Relaxed structures: Fm-3m Ir2P(100) on Pm-3m BaNbO3(100)

1 cell of Ir2P(100) on 1 of BaNbO3(100), with [01-1] along [010]; the film is strained by +4.5% and +4.5% in the plane and −1.3% along its normal. The learned potential PET-MAD placed the film on the substrate, for up to three pairs of terminations. DFT then relaxed up to 6 Å on each side of the interface, with the rest of the substrate held and the rest of the film rigid, and the same atoms of each slab alone.

The interface (3 Ba, 10 Ir, 3 Nb, 9 O and 5 P atoms), relaxed in r2SCAN+rVV10:
30
Lattice="4.0871 0 0 0 4.0871 0 0 0 38.4" pbc="T T F"
O 2.041 2.039 7.128
Ba 0.006 4.086 7.213
O 0 2.042 9.141
Nb 2.043 2.041 9.142
O 2.045 4.084 9.141
O 2.043 2.043 11.193
Ba 4.085 4.083 11.227
O 4.086 2.042 13.195
O 2.042 4.086 13.195
Nb 2.042 2.042 13.265
O 2.042 2.042 15.223
Ba 4.085 4.086 15.299
O 4.085 2.043 17.077
O 2.042 4.086 17.077
Nb 2.042 2.043 17.455
Ir 4.085 2.042 19.257
Ir 2.041 4.086 19.258
P 4.084 4.086 20.598
Ir 4.084 2.043 21.914
Ir 2.041 4.086 21.915
P 2.04 2.041 23.304
Ir 4.084 2.041 24.631
Ir 2.04 4.084 24.633
P 4.083 4.084 25.997
Ir 4.084 2.038 27.358
Ir 2.04 4.082 27.357
P 2.039 2.039 28.683
Ir 4.084 2.039 30.091
Ir 2.04 4.082 30.09
P 4.082 4.082 31.233

The strained slab of Fm-3m Ir2P(100) alone (10 Ir and 5 P atoms), relaxed in r2SCAN+rVV10:
15
Lattice="4.0871 0 0 0 4.0871 0 0 0 25.6" pbc="T T F"
Ir 0.562 2.026 6.8
Ir 2.124 4.069 6.852
P 0.026 4.079 8.142
Ir 0.021 2.038 9.431
Ir 2.078 4.082 9.485
P 2.048 2.039 10.851
Ir 4.083 2.04 12.165
Ir 2.039 4.083 12.167
P 4.083 4.083 13.531
Ir 4.084 2.037 14.892
Ir 2.04 4.081 14.892
P 2.039 2.038 16.218
Ir 4.084 2.038 17.625
Ir 2.04 4.081 17.624
P 4.081 4.081 18.767
